Relaxed structures from a DFT study of Mg on Mo's site in free-standing monolayer 2H-MoTe2

They can include metastable forms and reference structures, such as a clean host or a free molecule. Learned potentials proposed many of the starting structures, and made any amorphous part.

A slab (MgMo35Te72, charge -2, net moment 2 μB), relaxed in HSE06:
108
Lattice="21.0747 0 0 -10.5374 18.2512 0 0 0 20" pbc="T T F"
Te 3.503 2.022 8.242
Te 7.029 2.02 8.222
Te 10.542 2.026 8.218
Te 14.057 2.018 8.216
Te 0.007 2.184 8.181
Te -1.762 5.149 8.18
Te 5.263 5.079 8.223
Te 8.78 5.07 8.219
Te 12.298 5.068 8.22
Te 15.815 5.068 8.221
Te 1.769 5.152 8.179
Te -3.512 8.13 8.209
Te 0 8.141 8.22
Te 3.512 8.137 8.205
Te 7.024 8.115 8.216
Te 10.537 8.119 8.224
Te 14.05 8.112 8.213
Te -5.252 11.14 8.216
Te 5.245 11.138 8.212
Te -1.749 11.156 8.207
Te 1.745 11.156 8.208
Te 8.772 11.165 8.217
Te 12.298 11.164 8.218
Te -6.946 14.142 8.157
Te 6.934 14.131 8.153
Te -3.484 14.181 8.219
Te -0.001 14.185 8.21
Te 3.48 14.177 8.218
Te 8.641 17.137 8.186
Te -8.647 17.163 8.18
Te -5.195 17.207 8.187
Te -1.733 17.226 8.206
Te 1.738 17.227 8.209
Te 5.194 17.198 8.178
Te 17.607 2.009 8.255
Te 10.54 14.255 8.283
Mg -0.001 -0.001 9.997
Mo 8.789 3.039 10.002
Mo 12.3 3.035 10.002
Mo 15.805 3.038 10
Mo 5.282 3.051 10.001
Mo -1.747 3.199 9.998
Mo 1.796 3.207 9.999
Mo -3.506 6.121 10.001
Mo -0.006 6.121 10.001
Mo 3.509 6.139 10.002
Mo 7.027 6.093 10.002
Mo 10.539 6.084 10.002
Mo 14.054 6.089 10.002
Mo -5.267 9.119 10.002
Mo -1.761 9.148 10.003
Mo 1.761 9.147 10.003
Mo 5.262 9.125 10.003
Mo 8.772 9.135 10.002
Mo 12.306 9.131 10.002
Mo -6.993 12.159 10.001
Mo -3.491 12.153 10.003
Mo -0.003 12.164 10.004
Mo 3.489 12.152 10.003
Mo 6.981 12.152 10.001
Mo 10.535 12.155 10
Mo -8.589 15.124 9.998
Mo 8.578 15.09 9.998
Mo -5.24 15.176 10.001
Mo -1.733 15.205 10.003
Mo 1.734 15.202 10.003
Mo 5.233 15.177 10.001
Mo -6.874 18.206 9.998
Mo -3.465 18.224 10.001
Mo 0.003 18.245 10.002
Mo 3.479 18.23 10.001
Mo 6.87 18.176 9.998
Te 17.608 2.008 11.741
Te 10.54 14.257 11.714
Te 3.501 2.021 11.757
Te 7.028 2.02 11.781
Te 10.542 2.027 11.786
Te 14.058 2.018 11.785
Te 0.006 2.182 11.815
Te -1.762 5.147 11.82
Te 5.262 5.078 11.78
Te 8.78 5.07 11.785
Te 12.298 5.068 11.784
Te 15.816 5.067 11.78
Te 1.769 5.15 11.822
Te -3.513 8.129 11.795
Te -0.001 8.139 11.785
Te 3.512 8.135 11.8
Te 7.025 8.115 11.789
Te 10.538 8.12 11.78
Te 14.05 8.111 11.791
Te -5.253 11.141 11.789
Te 5.246 11.139 11.793
Te -1.75 11.156 11.8
Te 1.746 11.156 11.799
Te 8.773 11.167 11.785
Te 12.297 11.166 11.784
Te -6.948 14.143 11.843
Te 6.936 14.133 11.847
Te -3.485 14.182 11.785
Te -0.001 14.185 11.797
Te 3.481 14.179 11.787
Te 8.641 17.139 11.809
Te -8.649 17.164 11.815
Te -5.197 17.208 11.813
Te -1.734 17.227 11.799
Te 1.74 17.228 11.795
Te 5.196 17.199 11.822

A slab (MgMo35Te72, charge -2), relaxed in HSE06:
108
Lattice="21.0747 0 0 -10.5374 18.2512 0 0 0 20" pbc="T T F"
Te 3.491 2.022 8.245
Te 7.026 2.018 8.217
Te 10.539 2.026 8.216
Te 14.052 2.018 8.216
Te 17.59 2.021 8.249
Te 0.001 2.164 8.198
Te -1.767 5.147 8.182
Te 1.77 5.146 8.183
Te 5.264 5.074 8.221
Te 8.78 5.069 8.217
Te 12.297 5.068 8.218
Te 15.813 5.073 8.221
Te -3.512 8.133 8.207
Te 0.001 8.138 8.216
Te 3.514 8.134 8.205
Te 7.026 8.115 8.214
Te 10.538 8.117 8.219
Te 14.051 8.115 8.213
Te -5.248 11.141 8.208
Te 5.25 11.141 8.207
Te -1.747 11.156 8.205
Te 1.749 11.156 8.205
Te 8.778 11.166 8.218
Te 12.299 11.165 8.218
Te -6.95 14.144 8.172
Te 6.952 14.144 8.172
Te -3.484 14.18 8.217
Te 0.001 14.186 8.206
Te 3.486 14.18 8.217
Te -8.634 17.152 8.175
Te -5.192 17.204 8.177
Te -1.735 17.227 8.205
Te 1.737 17.227 8.206
Te 5.192 17.203 8.174
Te 8.634 17.151 8.175
Te 10.54 14.253 8.268
Mo 5.282 3.045 10
Mo 8.784 3.037 10
Mo 12.294 3.036 10
Mo 15.795 3.044 10
Mo -1.764 3.193 10
Mo 1.772 3.19 10
Mo -3.508 6.129 10
Mo 0 6.121 10
Mo 3.51 6.131 10
Mo 7.026 6.092 10
Mo 10.538 6.084 10
Mo 14.052 6.093 10
Mo -5.265 9.127 10
Mo -1.758 9.147 10
Mo 1.761 9.146 10
Mo 5.266 9.127 10
Mo 8.777 9.133 10
Mo 12.301 9.132 10
Mo 6.987 12.15 10
Mo -6.986 12.15 10
Mo -3.491 12.152 10
Mo 0.001 12.166 10
Mo 3.495 12.152 10
Mo 10.538 12.169 10
Mo -8.617 15.122 10
Mo 8.62 15.118 10
Mo -5.236 15.182 10
Mo -1.733 15.202 10
Mo 1.736 15.202 10
Mo 5.238 15.184 10
Mo -6.855 18.201 10
Mo -3.471 18.227 10
Mo 0.001 18.244 10
Mo 3.474 18.228 10
Mo 6.852 18.196 10
Mg 10.536 18.202 9.998
Te 10.54 14.253 11.732
Te 3.491 2.022 11.754
Te 7.026 2.018 11.782
Te 10.538 2.026 11.784
Te 14.052 2.018 11.784
Te 17.59 2.021 11.751
Te 0.001 2.163 11.801
Te -1.767 5.147 11.818
Te 1.77 5.146 11.816
Te 5.264 5.074 11.778
Te 8.78 5.069 11.782
Te 12.297 5.068 11.781
Te 15.813 5.073 11.779
Te -3.512 8.133 11.793
Te 0.001 8.138 11.783
Te 3.514 8.134 11.794
Te 7.026 8.115 11.786
Te 10.538 8.117 11.78
Te 14.051 8.115 11.787
Te -5.248 11.141 11.792
Te 5.25 11.141 11.792
Te -1.746 11.156 11.795
Te 1.749 11.156 11.795
Te 8.778 11.166 11.782
Te 12.299 11.165 11.782
Te -6.95 14.144 11.828
Te 6.951 14.144 11.828
Te -3.484 14.18 11.783
Te 0.001 14.186 11.794
Te 3.486 14.18 11.783
Te -8.635 17.152 11.823
Te -5.192 17.204 11.823
Te -1.735 17.227 11.795
Te 1.737 17.227 11.794
Te 5.193 17.203 11.826
Te 8.635 17.151 11.824

A slab (MgMo35Te72, charge +2, net moment 2 μB), relaxed in HSE06:
108
Lattice="21.0747 0 0 -10.5374 18.2512 0 0 0 20" pbc="T T F"
Te -1.756 5.141 8.122
Te 6.937 14.137 8.149
Te 5.151 17.2 8.144
Te 3.553 2.034 8.213
Te 7.054 2.036 8.214
Te 10.54 2.042 8.2
Te 14.04 2.03 8.208
Te 17.566 2.011 8.235
Te 1.771 5.137 8.15
Te 5.283 5.093 8.218
Te 8.79 5.084 8.206
Te 12.295 5.081 8.218
Te 15.806 5.078 8.216
Te -3.521 8.11 8.221
Te 0.007 8.115 8.233
Te 3.527 8.125 8.201
Te 7.04 8.121 8.199
Te 10.54 8.129 8.217
Te 14.041 8.119 8.191
Te -5.261 11.141 8.218
Te -1.75 11.147 8.196
Te 1.75 11.149 8.201
Te 5.261 11.137 8.214
Te 8.781 11.172 8.207
Te 12.293 11.171 8.213
Te -6.951 14.15 8.154
Te -3.485 14.183 8.221
Te 0 14.182 8.204
Te 3.484 14.178 8.218
Te -8.578 17.178 8.182
Te -5.168 17.216 8.175
Te -1.726 17.236 8.198
Te 1.733 17.239 8.213
Te 8.548 17.153 8.198
Te 0.005 2.141 8.336
Te 10.535 14.264 8.257
Mo 3.707 -0.001 9.999
Mo 10.533 0.022 10
Mo 12.294 3.035 10.001
Mo 15.787 3.05 10.001
Mo 5.299 3.06 9.999
Mo 8.804 3.058 10
Mo 1.873 3.218 9.999
Mo -1.844 3.265 10
Mo -0.013 6.039 10
Mo -3.473 6.055 10.001
Mo 3.499 6.109 9.999
Mo 7.043 6.108 10
Mo 10.537 6.097 10
Mo 14.061 6.11 10.001
Mo -1.765 9.138 10
Mo 1.783 9.134 10
Mo 5.285 9.11 10
Mo 12.312 9.139 10.001
Mo 15.779 9.108 10.001
Mo 8.773 9.152 10
Mo -3.49 12.147 10.001
Mo 3.499 12.149 10
Mo -7.015 12.187 10.001
Mo -0.003 12.155 10
Mo 7.014 12.18 10
Mo 10.532 12.179 10
Mo -8.609 15.125 10
Mo 8.589 15.09 10
Mo -5.261 15.198 10
Mo -1.731 15.215 10
Mo 1.738 15.205 10
Mo 5.255 15.21 10
Mg 10.527 17.992 10
Mo -3.462 18.239 10
Mo 3.507 18.243 10.001
Mo 6.771 18.198 10
Te 0.006 2.14 11.662
Te 10.535 14.264 11.743
Te 3.553 2.034 11.785
Te 7.054 2.036 11.786
Te 10.54 2.042 11.801
Te 14.04 2.03 11.793
Te 17.566 2.011 11.766
Te 1.771 5.136 11.848
Te 5.282 5.092 11.781
Te 8.79 5.084 11.795
Te 12.294 5.081 11.783
Te 15.806 5.078 11.785
Te -3.521 8.11 11.78
Te 0.007 8.115 11.767
Te 3.527 8.124 11.799
Te 7.04 8.12 11.801
Te 10.539 8.129 11.784
Te 14.041 8.119 11.811
Te -5.261 11.141 11.784
Te -1.749 11.147 11.805
Te 1.751 11.148 11.799
Te 5.261 11.136 11.786
Te 8.781 11.172 11.794
Te 12.293 11.171 11.788
Te -6.951 14.151 11.846
Te -3.485 14.184 11.78
Te 0 14.182 11.797
Te 3.484 14.178 11.783
Te -8.577 17.179 11.817
Te -5.169 17.217 11.824
Te -1.726 17.236 11.803
Te 1.733 17.239 11.788
Te 8.548 17.153 11.803
Te -1.755 5.14 11.878
Te 6.937 14.137 11.852
Te 5.152 17.2 11.857

A slab (MgMo35Te72, charge +1, net moment 1 μB), relaxed in HSE06:
108
Lattice="21.0747 0 0 -10.5374 18.2512 0 0 0 20" pbc="T T F"
Te 3.524 2.034 8.22
Te 7.042 2.03 8.215
Te 10.542 2.036 8.204
Te 14.055 2.024 8.211
Te 17.6 2.002 8.248
Te 0.011 2.195 8.187
Te -1.766 5.145 8.162
Te 1.778 5.139 8.186
Te 5.279 5.083 8.215
Te 8.789 5.074 8.208
Te 12.3 5.07 8.216
Te 15.811 5.067 8.211
Te -3.518 8.121 8.215
Te 0.004 8.129 8.22
Te 3.522 8.131 8.199
Te 7.034 8.111 8.204
Te 10.54 8.117 8.216
Te 14.046 8.109 8.198
Te -5.264 11.143 8.215
Te 5.259 11.136 8.21
Te -1.753 11.155 8.199
Te 1.748 11.153 8.203
Te 8.78 11.159 8.21
Te 12.294 11.159 8.211
Te 6.943 14.131 8.156
Te -6.965 14.15 8.161
Te -3.495 14.189 8.219
Te -0.004 14.188 8.203
Te 3.486 14.18 8.217
Te 10.534 14.241 8.248
Te 8.597 17.13 8.204
Te -8.631 17.164 8.186
Te -5.198 17.222 8.185
Te -1.735 17.236 8.199
Te 1.736 17.237 8.211
Te 5.173 17.199 8.156
Mg 0.004 0.002 10
Mo 10.534 0.013 9.999
Mo 8.798 3.049 10
Mo 12.3 3.03 10
Mo 15.803 3.043 10
Mo 5.285 3.051 10
Mo -1.763 3.216 10
Mo 1.824 3.173 10.001
Mo -3.502 6.084 10
Mo -0.012 6.09 10
Mo 3.522 6.126 10
Mo 7.04 6.094 10
Mo 10.541 6.086 9.999
Mo 14.062 6.094 9.999
Mo -1.76 9.144 9.999
Mo 1.771 9.138 9.999
Mo 5.279 9.116 9.999
Mo 8.774 9.136 9.999
Mo 12.309 9.13 9.999
Mo 15.787 9.114 9.999
Mo -7.019 12.177 9.999
Mo -3.498 12.155 9.999
Mo -0.005 12.164 9.999
Mo 3.5 12.151 9.999
Mo 7.009 12.167 9.999
Mo 10.537 12.164 10
Mo -8.634 15.117 10.002
Mo 8.612 15.078 10.001
Mo -5.269 15.196 10
Mo -1.738 15.216 9.999
Mo 1.736 15.207 9.999
Mo 5.256 15.202 9.999
Mo -6.877 18.244 10.001
Mo -3.471 18.238 10
Mo 3.504 18.237 10
Mo 6.826 18.17 10.001
Te 3.524 2.034 11.782
Te 7.042 2.03 11.785
Te 10.542 2.035 11.795
Te 14.054 2.024 11.789
Te 17.599 2.002 11.753
Te 0.011 2.194 11.816
Te -1.766 5.146 11.839
Te 1.778 5.14 11.816
Te 5.279 5.084 11.785
Te 8.79 5.075 11.791
Te 12.299 5.07 11.782
Te 15.811 5.068 11.789
Te -3.519 8.121 11.784
Te 0.004 8.13 11.779
Te 3.522 8.132 11.8
Te 7.034 8.112 11.795
Te 10.54 8.117 11.782
Te 14.046 8.11 11.801
Te -5.263 11.143 11.783
Te 5.258 11.136 11.788
Te -1.753 11.155 11.799
Te 1.748 11.154 11.794
Te 8.78 11.159 11.789
Te 12.295 11.158 11.788
Te -6.963 14.148 11.839
Te 6.942 14.13 11.844
Te -3.494 14.189 11.779
Te -0.004 14.188 11.794
Te 3.485 14.179 11.78
Te 10.534 14.24 11.753
Te 8.595 17.13 11.798
Te -8.631 17.163 11.815
Te -5.197 17.221 11.815
Te -1.734 17.235 11.8
Te 1.736 17.237 11.788
Te 5.171 17.198 11.844

A slab (MgMo35Te72, net moment 4 μB), relaxed in HSE06:
108
Lattice="21.0747 0 0 -10.5374 18.2512 0 0 0 20" pbc="T T F"
Te 3.513 2.044 8.237
Te 7.037 2.022 8.219
Te 10.548 2.028 8.207
Te 14.059 2.019 8.215
Te 17.599 2.006 8.246
Te 0.046 2.223 8.164
Te -1.759 5.144 8.184
Te 5.279 5.083 8.213
Te 8.79 5.066 8.215
Te 12.304 5.064 8.214
Te 15.818 5.066 8.214
Te 1.783 5.168 8.175
Te -3.515 8.131 8.207
Te 0 8.142 8.216
Te 3.52 8.137 8.205
Te 7.031 8.108 8.21
Te 10.545 8.105 8.215
Te 14.055 8.102 8.208
Te -5.262 11.143 8.209
Te 5.251 11.135 8.205
Te 8.775 11.138 8.213
Te 12.305 11.146 8.219
Te -1.756 11.161 8.204
Te 1.746 11.16 8.207
Te 6.954 14.124 8.176
Te -6.971 14.16 8.153
Te -3.506 14.192 8.229
Te -0.006 14.192 8.204
Te 3.487 14.181 8.217
Te 10.524 14.187 8.237
Te 8.634 17.1 8.165
Te -5.21 17.208 8.152
Te -1.743 17.237 8.209
Te 1.739 17.23 8.207
Te 5.203 17.203 8.184
Te -8.706 17.195 8.317
Mo 10.538 0.005 10
Mg 20.832 0.141 10
Mo 8.798 3.034 10
Mo 12.301 3.034 10
Mo 15.816 3.037 10
Mo 5.291 3.058 10
Mo -1.756 3.182 10
Mo 1.809 3.219 10
Mo -3.509 6.116 10
Mo 0.01 6.114 10
Mo 3.525 6.127 10
Mo 7.034 6.088 10
Mo 10.548 6.078 10
Mo 14.061 6.081 10
Mo -1.762 9.147 10
Mo 1.762 9.145 10
Mo 5.274 9.123 10
Mo 8.782 9.115 10
Mo 12.308 9.115 10
Mo 15.802 9.124 10
Mo 6.993 12.136 10
Mo 10.535 12.141 10
Mo -6.998 12.175 10
Mo -3.509 12.152 10
Mo -0.007 12.172 10
Mo 3.5 12.153 10
Mo -8.666 15.058 10
Mo 8.656 15.075 10
Mo -5.284 15.219 10
Mo -1.74 15.215 10
Mo 1.735 15.204 10
Mo 5.248 15.187 10
Mo -6.835 18.226 10
Mo -3.506 18.225 10
Mo 3.487 18.232 10
Mo 6.902 18.182 10
Te -8.707 17.195 11.682
Te 3.513 2.044 11.763
Te 7.037 2.022 11.781
Te 10.548 2.028 11.793
Te 14.059 2.019 11.785
Te 17.599 2.006 11.754
Te 0.046 2.223 11.836
Te -1.759 5.144 11.816
Te 5.279 5.083 11.788
Te 8.79 5.066 11.785
Te 12.304 5.064 11.786
Te 15.818 5.066 11.786
Te 1.782 5.168 11.825
Te -3.515 8.131 11.793
Te 0 8.142 11.784
Te 3.52 8.137 11.795
Te 7.031 8.108 11.791
Te 10.545 8.105 11.786
Te 14.055 8.102 11.792
Te -5.262 11.143 11.792
Te 5.251 11.135 11.796
Te 8.775 11.138 11.787
Te 12.305 11.146 11.781
Te -1.756 11.161 11.796
Te 1.746 11.16 11.794
Te 6.954 14.124 11.825
Te -6.971 14.16 11.847
Te -3.506 14.192 11.771
Te -0.006 14.192 11.796
Te 3.487 14.181 11.784
Te 10.524 14.187 11.763
Te 8.634 17.1 11.835
Te -5.211 17.208 11.848
Te -1.743 17.237 11.791
Te 1.739 17.23 11.793
Te 5.203 17.203 11.816

A slab (MgMo35Te72, net moment 4 μB), relaxed in HSE06:
108
Lattice="21.0747 0 0 -10.5374 18.2512 0 0 0 20" pbc="T T F"
Te 3.528 2.023 8.239
Te 7.044 2.031 8.213
Te 10.54 2.036 8.209
Te 14.037 2.031 8.213
Te 17.554 2.019 8.238
Te -1.757 5.134 8.155
Te 1.763 5.138 8.153
Te 5.273 5.084 8.218
Te 8.785 5.08 8.215
Te 12.295 5.08 8.215
Te 15.808 5.083 8.218
Te -3.517 8.124 8.209
Te 0.002 8.121 8.227
Te 3.521 8.124 8.209
Te 7.034 8.121 8.207
Te 10.54 8.124 8.213
Te 14.046 8.121 8.208
Te -5.253 11.144 8.207
Te 5.255 11.141 8.206
Te -1.749 11.151 8.204
Te 1.751 11.151 8.204
Te 8.781 11.166 8.215
Te 12.298 11.167 8.214
Te -6.963 14.16 8.184
Te -3.486 14.182 8.216
Te 0.001 14.184 8.206
Te 3.488 14.181 8.216
Te 6.962 14.153 8.184
Te 10.536 14.238 8.245
Te -8.595 17.188 8.169
Te -5.172 17.212 8.173
Te -1.73 17.232 8.206
Te 1.732 17.231 8.204
Te 5.173 17.212 8.176
Te 8.587 17.174 8.161
Te 0.007 2.119 8.307
Mo 10.54 0.006 10
Mo 8.792 3.046 10
Mo 12.288 3.047 10
Mo 5.297 3.056 10
Mo 15.786 3.054 10
Mo -1.82 3.213 10
Mo 1.829 3.221 10
Mo -3.493 6.103 10
Mo 0.004 6.07 10
Mo 3.498 6.103 10
Mo 7.028 6.102 10
Mo 10.541 6.096 10
Mo 14.052 6.101 10
Mo -1.766 9.137 10
Mo 1.769 9.137 10
Mo 5.276 9.124 10
Mo 8.781 9.136 10
Mo 12.298 9.137 10
Mo 15.803 9.125 10
Mo -6.996 12.158 10
Mo -3.497 12.153 10
Mo 0.001 12.161 10
Mo 3.5 12.152 10
Mo 6.996 12.154 10
Mo 10.54 12.179 10
Mo -8.663 15.144 10
Mo 8.659 15.137 10
Mo -5.238 15.206 10
Mo -1.735 15.205 10
Mo 1.738 15.205 10
Mo 5.24 15.202 10
Mg 10.522 17.987 9.999
Mo -6.843 18.21 10
Mo -3.471 18.24 10
Mo 3.47 18.239 10
Mo 6.85 18.209 10
Te 0.007 2.119 11.693
Te 3.529 2.023 11.761
Te 7.044 2.031 11.787
Te 10.54 2.036 11.791
Te 14.037 2.031 11.786
Te 17.553 2.019 11.762
Te -1.757 5.134 11.845
Te 1.764 5.138 11.847
Te 5.273 5.084 11.782
Te 8.785 5.08 11.784
Te 12.295 5.08 11.785
Te 15.808 5.083 11.782
Te -3.517 8.124 11.791
Te 0.002 8.122 11.772
Te 3.521 8.124 11.79
Te 7.034 8.121 11.792
Te 10.54 8.124 11.786
Te 14.046 8.121 11.792
Te -5.253 11.144 11.792
Te 5.255 11.142 11.793
Te -1.749 11.152 11.795
Te 1.751 11.151 11.795
Te 8.781 11.166 11.784
Te 12.298 11.167 11.785
Te -6.963 14.16 11.815
Te -3.487 14.182 11.783
Te 0.001 14.184 11.794
Te 3.488 14.181 11.783
Te 6.962 14.153 11.816
Te 10.536 14.238 11.754
Te -8.596 17.188 11.83
Te -5.172 17.212 11.827
Te -1.73 17.232 11.794
Te 1.732 17.231 11.795
Te 5.173 17.212 11.824
Te 8.587 17.174 11.838

A slab (MgMo35Te72, charge -1, net moment 3 μB), relaxed in HSE06:
108
Lattice="21.0747 0 0 -10.5374 18.2512 0 0 0 20" pbc="T T F"
Te 3.488 2.013 8.247
Te 7.025 2.021 8.215
Te 10.537 2.027 8.213
Te 14.049 2.021 8.215
Te 17.587 2.013 8.247
Te 0 2.185 8.183
Te -1.767 5.144 8.177
Te 1.767 5.144 8.177
Te 5.263 5.072 8.217
Te 8.779 5.068 8.216
Te 12.296 5.068 8.216
Te 15.811 5.072 8.217
Te -3.515 8.13 8.206
Te 0 8.134 8.22
Te 3.515 8.13 8.205
Te 7.025 8.11 8.211
Te 10.537 8.111 8.217
Te 14.049 8.11 8.211
Te -5.252 11.139 8.207
Te 5.252 11.139 8.206
Te -1.75 11.156 8.205
Te 1.75 11.156 8.205
Te 8.776 11.153 8.215
Te 12.299 11.154 8.215
Te -6.964 14.145 8.178
Te 6.964 14.145 8.178
Te -3.491 14.182 8.217
Te 0 14.187 8.207
Te 3.491 14.182 8.217
Te 10.538 14.22 8.245
Te -8.639 17.155 8.179
Te -5.195 17.207 8.177
Te -1.737 17.228 8.206
Te 1.737 17.228 8.206
Te 5.195 17.208 8.178
Te 8.639 17.155 8.179
Mo 5.275 3.043 9.999
Mo 8.782 3.037 10
Mo 12.292 3.037 10
Mo 15.799 3.043 10
Mo -1.779 3.198 10
Mo 1.778 3.198 10
Mo -3.51 6.121 10
Mo 0 6.106 10
Mo 3.51 6.121 10
Mo 7.023 6.088 10
Mo 10.537 6.081 10
Mo 14.051 6.088 10
Mo -5.268 9.123 10
Mo -1.764 9.143 10
Mo 1.763 9.143 10
Mo 5.268 9.123 10
Mo 8.776 9.124 10
Mo 12.299 9.124 10
Mo -6.993 12.146 10
Mo 6.992 12.146 9.999
Mo -3.499 12.153 10
Mo 0 12.165 10
Mo 3.499 12.153 10
Mo 10.537 12.158 9.999
Mo -8.657 15.11 9.998
Mo 8.657 15.11 9.998
Mo -5.245 15.194 9.999
Mo -1.739 15.204 10
Mo 1.739 15.204 10
Mo 5.245 15.195 9.999
Mo -6.876 18.189 9.999
Mo -3.479 18.231 10
Mo 0 18.248 10
Mo 3.479 18.231 10
Mo 6.876 18.19 9.999
Mg 10.537 18.247 9.997
Te 3.488 2.012 11.752
Te 7.025 2.021 11.784
Te 10.537 2.027 11.787
Te 14.049 2.021 11.784
Te 17.587 2.012 11.752
Te 0 2.185 11.816
Te -1.767 5.144 11.823
Te 1.767 5.144 11.823
Te 5.263 5.072 11.782
Te 8.779 5.068 11.784
Te 12.295 5.068 11.784
Te 15.811 5.072 11.783
Te -3.515 8.13 11.795
Te 0 8.134 11.78
Te 3.515 8.13 11.794
Te 7.026 8.11 11.788
Te 10.537 8.111 11.783
Te 14.049 8.11 11.788
Te -5.253 11.139 11.793
Te 5.252 11.139 11.793
Te -1.75 11.156 11.795
Te 1.75 11.156 11.794
Te 8.776 11.154 11.783
Te 12.298 11.154 11.784
Te -6.965 14.146 11.82
Te 6.965 14.146 11.82
Te -3.492 14.182 11.782
Te 0 14.187 11.793
Te 3.492 14.182 11.782
Te 10.537 14.221 11.752
Te -8.641 17.156 11.817
Te -5.196 17.207 11.821
Te -1.738 17.228 11.794
Te 1.737 17.228 11.794
Te 5.196 17.207 11.821
Te 8.641 17.155 11.817

A slab (MgMo35Te72, charge -2, net moment 4 μB), relaxed in HSE06:
108
Lattice="21.0747 0 0 -10.5374 18.2512 0 0 0 20" pbc="T T F"
Te 7.019 2.017 8.217
Te 10.538 2.027 8.211
Te 14.058 2.016 8.218
Te 0.001 2.205 8.186
Te 5.257 5.07 8.217
Te 8.777 5.066 8.221
Te 12.3 5.066 8.221
Te 15.82 5.069 8.218
Te -1.762 5.18 8.158
Te 1.764 5.18 8.158
Te -3.515 8.137 8.209
Te 3.515 8.137 8.209
Te 7.025 8.111 8.211
Te 10.538 8.116 8.221
Te 14.051 8.111 8.212
Te 0 8.155 8.215
Te -5.25 11.14 8.209
Te 5.249 11.139 8.209
Te -1.748 11.16 8.203
Te 1.747 11.16 8.203
Te 8.775 11.162 8.217
Te 12.3 11.163 8.218
Te -6.937 14.137 8.158
Te 6.936 14.135 8.159
Te -3.478 14.176 8.215
Te -0.001 14.185 8.202
Te 3.476 14.174 8.215
Te 8.632 17.149 8.188
Te -8.636 17.152 8.19
Te -5.175 17.19 8.158
Te -1.735 17.228 8.209
Te 1.734 17.227 8.21
Te 5.173 17.188 8.157
Te 3.461 2 8.284
Te 17.618 1.996 8.287
Te 10.537 14.251 8.283
Mg -0.007 0.011 10
Mo 10.537 0.001 10
Mo 5.282 3.05 10
Mo 8.783 3.03 10
Mo 12.294 3.029 10
Mo 15.795 3.048 10
Mo -1.744 3.271 10
Mo 1.748 3.269 10
Mo -3.504 6.127 10
Mo 0 6.142 10
Mo 3.507 6.127 10
Mo 7.017 6.09 10
Mo 10.539 6.083 10
Mo 14.06 6.089 10
Mo -5.269 9.126 10
Mo 5.27 9.125 10
Mo 8.772 9.129 10
Mo 12.304 9.129 10
Mo -1.76 9.155 10
Mo 1.76 9.155 10
Mo -6.985 12.153 10
Mo -3.491 12.151 10
Mo 0 12.168 10
Mo 3.49 12.15 10
Mo 6.985 12.151 10
Mo 10.537 12.151 10
Mo -8.585 15.104 10
Mo 8.584 15.102 10
Mo -5.222 15.183 10
Mo -1.731 15.199 10
Mo 1.729 15.198 10
Mo 5.22 15.181 10
Mo -6.836 18.132 10
Mo 6.835 18.127 10
Mo -3.481 18.224 10
Mo 3.481 18.223 10
Te 3.462 2 11.716
Te 17.618 1.997 11.714
Te 10.537 14.251 11.717
Te 7.019 2.017 11.782
Te 10.538 2.027 11.789
Te 14.058 2.016 11.782
Te 0.001 2.205 11.813
Te 5.257 5.07 11.782
Te 8.777 5.066 11.779
Te 12.3 5.066 11.779
Te 15.82 5.069 11.782
Te -1.762 5.18 11.842
Te 1.764 5.179 11.841
Te -3.515 8.137 11.791
Te 3.515 8.137 11.791
Te 7.025 8.111 11.788
Te 10.538 8.116 11.779
Te 14.051 8.111 11.789
Te 0 8.155 11.785
Te -5.25 11.14 11.791
Te 5.249 11.139 11.791
Te -1.748 11.16 11.797
Te 1.747 11.16 11.797
Te 8.775 11.162 11.783
Te 12.3 11.163 11.783
Te -6.937 14.137 11.842
Te 6.935 14.135 11.842
Te -3.478 14.176 11.785
Te -0.001 14.185 11.797
Te 3.476 14.174 11.785
Te 8.632 17.149 11.812
Te -8.636 17.153 11.81
Te -5.175 17.19 11.842
Te -1.735 17.228 11.79
Te 1.734 17.227 11.79
Te 5.173 17.188 11.843
